AgHg2GaSeS3 (Cm)

AgHg2GaSeS3 was derived from AgHg2GaSe4 (I-42m; itself a constructed crystal) by replacing 75% of the Se by S in an ordered pattern.

How was it computed?
r2SCAN: meta-GGA DFT (VASP), gave the structure
HSE06: hybrid DFT (VASP), relaxed for itself
PBEsol: plane-wave DFT (VASP), relaxed for itself

Computing times, on virtual CPUs of a shared Intel Xeon server
Method | k-points | One run
r2SCAN (VASP) | 6×6×6 | not given
PBEsol (VASP) | 6×6×6 | not given
TASK (GPAW) | 6×6×6 | 5.3 min on 8 CPUs
PBE0-1/3 (VASP) | 4×4×4 | not given
HSE06 (VASP) | 3×3×3 | not given
One run is the wall time to compute the 8-atom cell from scratch, at fixed geometry with those k-points, plus any analysis of its bands, orbitals and charges, which differs between methods. Semilocal runs correct the energies, forces and stresses of HSE06 (VASP) for a coarse k-mesh, and a single run's time leaves them out.

Spin-orbit coupling is left out of the properties listed below, though the crystal holds Hg. The formation energy's elemental references include the S8 molecule. The HSE06 k-mesh is coarse, which can put its gap about 0.1 eV off.

Where are the atoms?
The crystal is monoclinic (Cm). Its primitive cell in POSCAR format:
AgHg2GaSeS3
1.0
-2.9636 2.9235 5.6413
2.9235 -2.9636 5.6413
2.9789 2.9789 -5.6617
Ga S Se Ag Hg
1 3 1 1 2
Direct
0.5054 0.5054 0.0124
0.1625 0.6214 0.0117
0.6214 0.1625 0.0117
0.8472 0.8472 0.4591
0.3717 0.3717 0.5223
0.9715 0.9715 0.9572
0.2583 0.7621 0.5128
0.7621 0.2583 0.5128

What is known of its stability?
At 0 K, PBEsol finds no imaginary vibration at the zone centre.

What does the calculation predict?
Property | r2SCAN | HSE06 | PBEsol
Band gap (eV) | 0.42 | 1.05 | 0.04
Formation energy (eV/atom) | −0.405 | −0.422 | −0.332
Volume per atom (Å³) | 24.57 | 24.67 | 23.95
Bulk modulus (GPa) | 58 | n/a | 62

In r2SCAN the gap is direct; the valence edge is mainly S p and Ag d; the conduction edge is mainly Hg s and S s. PBE0-1/3 typically makes a semiconductor's gap 1.1 eV too wide. The hybrid PBE0-1/3 in the program VASP disagrees on the band gap, giving 2.22 eV.